Relaxed structures: KFeO2

In KFeO2, one K atom in 8 was replaced by Rb or Ag. All runs used one cell of 32 atoms, in which the atoms and the lattice relaxed.

KFeO2 (I-42d), spin-polarized, relaxed in HSE06:
{"group": "I-42d", "cell": {"a": 5.622, "c": 8.063}, "sites": [["Fe", "4b", 0, 0, 0.5], ["K", "4a", 0, 0, 0], ["O", "8d", 0.1236, 0.25, 0.625]]}

KFeO2 (I-42d), spin-polarized, relaxed in PBEsol:
{"group": "I-42d", "cell": {"a": 5.561, "c": 7.89}, "sites": [["Fe", "4b", 0, 0, 0.5], ["K", "4a", 0, 0, 0], ["O", "8d", 0.124, 0.25, 0.625]]}

KFeO2 (I-42d), spin-polarized, relaxed in r2SCAN:
{"group": "I-42d", "cell": {"a": 5.632, "c": 7.865}, "sites": [["Fe", "4b", 0, 0, 0.5], ["K", "4a", 0, 0, 0], ["O", "8d", 0.1257, 0.75, 0.625]]}

KFeO2 (I-42d), spin-polarized, relaxed in r2SCAN+rVV10:
{"group": "I-42d", "cell": {"a": 5.634, "c": 7.707}, "sites": [["Fe", "4b", 0, 0, 0.5], ["K", "4a", 0, 0, 0], ["O", "8d", 0.1288, 0.75, 0.625]]}

Rb substituting for K in KFeO2 (I-42d), 1 in 8, spin-polarized, relaxed in HSE06:
{"group": "I-4", "cell": {"a": 7.981, "c": 16.153}, "sites": [["Fe", "4e", 0, 0, 0.2485], ["Fe", "4f", 0, 0.5, 0.0007], ["Fe", "8g", 0.2486, 0.2492, 0.6257], ["K", "2b", 0, 0, 0.5], ["K", "2c", 0, 0.5, 0.25], ["K", "2d", 0, 0.5, 0.75], ["K", "8g", 0.2472, 0.2487, 0.3735], ["O", "8g", 0.0632, 0.8127, 0.8131], ["O", "8g", 0.0645, 0.3189, 0.0656], ["O", "8g", 0.0647, 0.3137, 0.5617], ["O", "8g", 0.0647, 0.815, 0.311], ["Rb", "2a", 0, 0, 0]]}

Rb substituting for K in KFeO2 (I-42d), 1 in 8, spin-polarized, relaxed in PBEsol:
{"group": "I-4", "cell": {"a": 7.894, "c": 15.795}, "sites": [["Fe", "4e", 0, 0, 0.2482], ["Fe", "4f", 0, 0.5, 0.0006], ["Fe", "8g", 0.2483, 0.2491, 0.6258], ["K", "2b", 0, 0, 0.5], ["K", "2c", 0, 0.5, 0.25], ["K", "2d", 0, 0.5, 0.75], ["K", "8g", 0.2471, 0.2486, 0.3734], ["O", "8g", 0.0627, 0.8122, 0.8133], ["O", "8g", 0.0643, 0.3133, 0.5617], ["O", "8g", 0.0645, 0.3192, 0.0659], ["O", "8g", 0.0645, 0.8147, 0.3107], ["Rb", "2a", 0, 0, 0]]}

Rb substituting for K in KFeO2 (I-42d), 1 in 8, spin-polarized, relaxed in r2SCAN:
{"group": "I-4", "cell": {"a": 7.994, "c": 15.776}, "sites": [["Fe", "4e", 0, 0, 0.2482], ["Fe", "4f", 0, 0.5, 0.0008], ["Fe", "8g", 0.2485, 0.2491, 0.6258], ["K", "2b", 0, 0, 0.5], ["K", "2c", 0, 0.5, 0.25], ["K", "2d", 0, 0.5, 0.75], ["K", "8g", 0.2471, 0.2484, 0.3735], ["O", "8g", 0.0621, 0.8114, 0.8132], ["O", "8g", 0.0634, 0.3184, 0.0662], ["O", "8g", 0.0638, 0.8142, 0.3108], ["O", "8g", 0.0639, 0.3126, 0.5615], ["Rb", "2a", 0, 0, 0]]}

Rb substituting for K in KFeO2 (I-42d), 1 in 8, spin-polarized, relaxed in r2SCAN+rVV10:
{"group": "I-4", "cell": {"a": 7.991, "c": 15.477}, "sites": [["Fe", "4e", 0, 0, 0.2481], ["Fe", "4f", 0, 0.5, 0.0009], ["Fe", "8g", 0.2485, 0.2491, 0.6259], ["K", "2b", 0, 0, 0.5], ["K", "2c", 0, 0.5, 0.25], ["K", "2d", 0, 0.5, 0.75], ["K", "8g", 0.2472, 0.2483, 0.3735], ["O", "8g", 0.0606, 0.8097, 0.8131], ["O", "8g", 0.0617, 0.317, 0.0665], ["O", "8g", 0.0621, 0.8127, 0.3108], ["O", "8g", 0.0625, 0.3111, 0.5613], ["Rb", "2a", 0, 0, 0]]}

Ag substituting for K in KFeO2 (I-42d), 1 in 8, spin-polarized, relaxed in HSE06:
{"group": "I-4", "cell": {"a": 7.841, "c": 16.284}, "sites": [["Ag", "2a", 0, 0, 0], ["Fe", "4e", 0, 0, 0.2564], ["Fe", "4f", 0, 0.5, 0.5012], ["Fe", "8g", 0.2457, 0.7538, 0.8765], ["K", "2b", 0, 0, 0.5], ["K", "2c", 0, 0.5, 0.25], ["K", "2d", 0, 0.5, 0.75], ["K", "8g", 0.239, 0.2456, 0.8768], ["O", "8g", 0.0592, 0.8088, 0.3186], ["O", "8g", 0.0595, 0.2989, 0.0558], ["O", "8g", 0.0602, 0.3143, 0.5646], ["O", "8g", 0.0679, 0.8141, 0.8068]]}

Ag substituting for K in KFeO2 (I-42d), 1 in 8, spin-polarized, relaxed in PBEsol:
{"group": "I-4", "cell": {"a": 7.717, "c": 16.061}, "sites": [["Ag", "2a", 0, 0, 0], ["Fe", "4e", 0, 0, 0.2589], ["Fe", "4f", 0, 0.5, 0.5012], ["Fe", "8g", 0.2441, 0.2443, 0.1228], ["K", "2b", 0, 0, 0.5], ["K", "2c", 0, 0.5, 0.25], ["K", "2d", 0, 0.5, 0.75], ["K", "8g", 0.2347, 0.2438, 0.8772], ["O", "8g", 0.0581, 0.808, 0.3209], ["O", "8g", 0.0582, 0.2942, 0.0532], ["O", "8g", 0.0604, 0.3153, 0.5654], ["O", "8g", 0.0707, 0.8156, 0.8047]]}

Ag substituting for K in KFeO2 (I-42d), 1 in 8, spin-polarized, relaxed in r2SCAN:
{"group": "I-4", "cell": {"a": 7.841, "c": 15.93}, "sites": [["Ag", "2a", 0, 0, 0], ["Fe", "4e", 0, 0, 0.2582], ["Fe", "4f", 0, 0.5, 0.501], ["Fe", "8g", 0.2448, 0.7546, 0.8769], ["K", "2b", 0, 0, 0.5], ["K", "2c", 0, 0.5, 0.25], ["K", "2d", 0, 0.5, 0.75], ["K", "8g", 0.2367, 0.2448, 0.8766], ["O", "8g", 0.0576, 0.8074, 0.3203], ["O", "8g", 0.0584, 0.2957, 0.0542], ["O", "8g", 0.0592, 0.3144, 0.5652], ["O", "8g", 0.0687, 0.8138, 0.8051]]}

Ag substituting for K in KFeO2 (I-42d), 1 in 8, spin-polarized, relaxed in r2SCAN+rVV10:
{"group": "I-4", "cell": {"a": 7.842, "c": 15.619}, "sites": [["Ag", "2a", 0, 0, 0], ["Fe", "4e", 0, 0, 0.2589], ["Fe", "4f", 0, 0.5, 0.5007], ["Fe", "8g", 0.2445, 0.7547, 0.8771], ["K", "2b", 0, 0, 0.5], ["K", "2c", 0, 0.5, 0.25], ["K", "2d", 0, 0.5, 0.75], ["K", "8g", 0.2365, 0.2448, 0.876], ["O", "8g", 0.0562, 0.8057, 0.3208], ["O", "8g", 0.0569, 0.2937, 0.0538], ["O", "8g", 0.0576, 0.3133, 0.5654], ["O", "8g", 0.0677, 0.8123, 0.8044]]}
